Relaxed structures: Ba2Cu2HfS5

One point defect at a time was put into Ba2Cu2HfS5: S vacancy (next to 2 Cu); S vacancy (next to 1 Cu); Cu vacancy. The perfect cell has 30 atoms. Its lattice was held, and the atoms relaxed.

Ba2Cu2HfS5 (C2/m), relaxed in r2SCAN+D3(BJ):
{"group": "C2/m", "cell": {"a": 13.58, "b": 3.917, "c": 9.117, "beta": 116.1}, "sites": [["Ba", "4i", 0.1783, 0, 0.7028], ["Cu", "4i", 0.0515, 0.5, 0.292], ["Hf", "2a", 0, 0, 0], ["S", "2d", 0, 0.5, 0.5], ["S", "4i", 0.1092, 0.5, 0.9465], ["S", "4i", 0.1427, 0, 0.298]]}

A neutral S vacancy (next to 2 Cu) in Ba2Cu2HfS5 (C2/m), 30-atom cell, spin-polarized, relaxed in r2SCAN:
{"group": "C2/m", "cell": {"a": 13.671, "b": 11.819, "c": 9.187, "beta": 116.08}, "sites": [["Ba", "4i", 0.1758, 0, 0.7088], ["Ba", "8j", 0.1796, 0.3341, 0.7074], ["Cu", "4i", 0.0575, 0.5, 0.2841], ["Cu", "8j", 0.052, 0.1666, 0.2924], ["Hf", "2a", 0, 0, 0], ["Hf", "4g", 0, 0.3298, 0], ["S", "4h", 0, 0.1709, 0.5], ["S", "4i", 0.1067, 0.5, 0.9352], ["S", "4i", 0.1422, 0, 0.2973], ["S", "8j", 0.1088, 0.1675, 0.9446], ["S", "8j", 0.1425, 0.3339, 0.3005]]}

A neutral S vacancy (next to 2 Cu) in Ba2Cu2HfS5 (C2/m), 30-atom cell, spin-polarized, relaxed in PBEsol (doubtful):
{"group": "C2/m", "cell": {"a": 13.47, "b": 11.661, "c": 9.02, "beta": 115.92}, "sites": [["Ba", "4i", 0.1752, 0, 0.709], ["Ba", "8j", 0.1807, 0.3333, 0.7093], ["Cu", "4i", 0.0583, 0.5, 0.2753], ["Cu", "8j", 0.0518, 0.1663, 0.2897], ["Hf", "2a", 0, 0, 0], ["Hf", "4g", 0, 0.3298, 0], ["S", "4h", 0, 0.1715, 0.5], ["S", "4i", 0.1096, 0.5, 0.9353], ["S", "4i", 0.1444, 0, 0.301], ["S", "8j", 0.111, 0.1673, 0.9446], ["S", "8j", 0.1447, 0.3335, 0.3049]]}

A neutral S vacancy (next to 2 Cu) in Ba2Cu2HfS5 (C2/m), 30-atom cell, spin-polarized, relaxed in r2SCAN+D3(BJ):
{"group": "C2/m", "cell": {"a": 13.58, "b": 11.75, "c": 9.117, "beta": 116.1}, "sites": [["Ba", "4i", 0.1766, 0, 0.7097], ["Ba", "8j", 0.1789, 0.3344, 0.7058], ["Cu", "4i", 0.0565, 0.5, 0.2884], ["Cu", "8j", 0.0519, 0.1666, 0.2918], ["Hf", "2a", 0, 0, 0], ["Hf", "4g", 0, 0.3302, 0], ["S", "4h", 0, 0.17, 0.5], ["S", "4i", 0.1075, 0.5, 0.9351], ["S", "4i", 0.143, 0, 0.2991], ["S", "8j", 0.11, 0.1676, 0.9453], ["S", "8j", 0.1429, 0.3342, 0.3028]]}

A neutral S vacancy (next to 1 Cu) in Ba2Cu2HfS5 (C2/m), 30-atom cell, relaxed in r2SCAN:
29
Lattice="6.8357 -5.9096 -0.0231 6.8357 5.9096 -0.0231 -4.0102 0 8.2654" pbc="T T T"
Hf 6.939 -1.998 0.01
Hf 13.641 0 0.01
Hf 6.939 1.998 0.01
S 5.161 -3.945 0.446
S 5.161 3.945 0.446
Cu 6.107 0 1.815
Cu 6.371 -3.937 2.419
Ba 10.029 0 2.437
Cu 6.371 3.937 2.419
Ba 3.193 -1.998 2.463
S 7.53 -1.924 2.451
S 0.759 0 2.483
S 7.53 1.924 2.451
Ba 3.193 1.998 2.463
S 4.855 0 3.991
S 4.822 -3.948 4.139
S 4.822 3.948 4.139
Ba 6.477 -1.943 5.733
Ba 6.477 1.943 5.733
Cu 3.33 0 5.772
S 8.96 0 5.81
Cu 3.306 -3.889 5.875
S 2.049 -1.933 5.9
Ba -0.422 0 5.853
S 2.049 1.933 5.9
Cu 3.306 3.889 5.875
S 4.563 -3.95 7.826
S 4.575 0 7.753
S 4.563 3.95 7.826

A neutral S vacancy (next to 1 Cu) in Ba2Cu2HfS5 (C2/m), 30-atom cell, relaxed in PBEsol:
29
Lattice="6.7348 -5.8305 -0.008 6.7348 5.8305 -0.008 -3.9332 0 8.1169" pbc="T T T"
Hf 6.84 -1.982 0.014
Hf 13.441 0 0.032
Hf 6.84 1.982 0.014
S 5.051 -3.885 0.44
S 5.051 3.885 0.44
Cu 6.043 0 1.851
Cu 6.29 -3.882 2.362
Ba 3.149 -1.973 2.43
S 7.425 -1.887 2.45
Ba 9.892 0 2.406
S 7.425 1.887 2.45
Ba 3.149 1.973 2.43
Cu 6.29 3.882 2.362
S 0.763 0 2.467
S 4.792 0 3.944
S 4.764 -3.899 4.076
S 4.764 3.899 4.076
Ba 6.389 -1.92 5.659
Cu 3.279 0 5.72
S 8.821 0 5.695
Ba 6.389 1.92 5.659
Cu 3.263 -3.848 5.797
S 2.022 -1.915 5.768
Ba -0.397 0 5.755
S 2.022 1.915 5.768
Cu 3.263 3.848 5.797
S 4.552 0 7.638
S 4.536 -3.901 7.705
S 4.536 3.901 7.705

A neutral S vacancy (next to 1 Cu) in Ba2Cu2HfS5 (C2/m), 30-atom cell, relaxed in r2SCAN+D3(BJ):
29
Lattice="6.7901 -5.8749 -0.023 6.7901 5.8749 -0.023 -3.9836 0 8.2005" pbc="T T T"
Hf 6.888 -1.981 0.007
Hf 13.552 0 0.009
Hf 6.888 1.981 0.007
S 5.111 -3.918 0.439
S 5.111 3.918 0.439
Cu 6.056 0 1.801
Cu 6.332 -3.913 2.398
Ba 3.171 -1.99 2.443
S 7.479 -1.906 2.444
Ba 9.966 0 2.413
S 7.479 1.906 2.444
Ba 3.171 1.99 2.443
Cu 6.332 3.913 2.398
S 0.759 0 2.477
S 4.828 0 3.956
S 4.795 -3.93 4.11
S 4.795 3.93 4.11
Ba 6.432 -1.933 5.696
Cu 3.306 0 5.724
S 8.893 0 5.748
Ba 6.432 1.933 5.696
Cu 3.281 -3.869 5.827
S 2.033 -1.923 5.833
Ba -0.414 0 5.832
S 2.033 1.923 5.833
Cu 3.281 3.869 5.827
S 4.559 0 7.69
S 4.544 -3.926 7.766
S 4.544 3.926 7.766

A neutral Cu vacancy in Ba2Cu2HfS5 (C2/m), 30-atom cell, relaxed in r2SCAN:
29
Lattice="6.8357 -5.9096 -0.0231 6.8357 5.9096 -0.0231 -4.0102 0 8.2654" pbc="T T T"
S 5.145 -3.948 0.447
S 5.152 0 0.412
S 5.145 3.948 0.447
Cu 6.374 -3.943 2.432
S 7.571 -1.972 2.392
S 0.747 0 2.448
Ba 10.018 0 2.355
S 7.571 1.972 2.392
Cu 6.374 3.943 2.432
Ba 3.218 -1.968 2.485
Cu 6.346 0 2.45
Ba 3.218 1.968 2.485
S 4.837 -3.984 4.119
S 4.831 0 4.1
S 4.837 3.984 4.119
Cu 3.296 -3.977 5.811
S 2.094 -2.039 5.798
Ba 6.4 -1.954 5.803
Ba -0.264 0 5.786
S 8.895 0 5.782
S 2.094 2.039 5.798
Ba 6.4 1.954 5.803
Cu 3.296 3.977 5.811
S 4.525 -3.96 7.792
S 4.481 0 7.757
S 4.525 3.96 7.792
Hf 2.831 -1.945 8.172
Hf 9.661 0 8.21
Hf 2.831 1.945 8.172

A neutral Cu vacancy in Ba2Cu2HfS5 (C2/m), 30-atom cell, relaxed in PBEsol:
29
Lattice="6.7348 -5.8305 -0.008 6.7348 5.8305 -0.008 -3.9332 0 8.1169" pbc="T T T"
S 5.039 -3.89 0.439
S 5.046 0 0.422
S 5.039 3.89 0.439
Ba 9.873 0 2.332
Cu 6.288 -3.887 2.366
Ba 3.172 -1.944 2.449
S 7.476 -1.94 2.406
S 0.753 0 2.436
Cu 6.245 0 2.406
Ba 3.172 1.944 2.449
S 7.476 1.94 2.406
Cu 6.288 3.887 2.366
S 4.775 -3.933 4.057
S 4.745 0 4.065
S 4.775 3.933 4.057
Cu 3.257 -3.917 5.75
S 2.082 -1.988 5.677
Ba 6.332 -1.934 5.71
Ba -0.255 0 5.694
S 8.766 0 5.673
Ba 6.332 1.934 5.71
S 2.082 1.988 5.677
Cu 3.257 3.917 5.75
S 4.45 0 7.626
S 4.505 -3.907 7.679
S 4.505 3.907 7.679
Hf 2.808 -1.922 8.054
Hf 9.538 0 8.093
Hf 2.808 1.922 8.054

A neutral Cu vacancy in Ba2Cu2HfS5 (C2/m), 30-atom cell, relaxed in r2SCAN+D3(BJ):
29
Lattice="6.7901 -5.8749 -0.023 6.7901 5.8749 -0.023 -3.9836 0 8.2005" pbc="T T T"
S 5.097 -3.922 0.437
S 5.105 0 0.415
S 5.097 3.922 0.437
Ba 9.952 0 2.333
Cu 6.334 -3.919 2.406
S 7.523 -1.958 2.392
S 0.746 0 2.44
Cu 6.298 0 2.445
S 7.523 1.958 2.392
Cu 6.334 3.919 2.406
Ba 3.196 -1.957 2.459
Ba 3.196 1.957 2.459
S 4.806 -3.962 4.084
S 4.78 0 4.086
S 4.806 3.962 4.084
S 2.085 -2.011 5.737
S 8.833 0 5.718
S 2.085 2.011 5.737
Cu 3.271 -3.948 5.766
Ba 6.363 -1.945 5.756
Ba -0.27 0 5.75
Ba 6.363 1.945 5.756
Cu 3.271 3.948 5.766
S 4.508 -3.936 7.733
S 4.464 0 7.694
S 4.508 3.936 7.733
Hf 2.813 -1.932 8.109
Hf 9.596 0 8.144
Hf 2.813 1.932 8.109
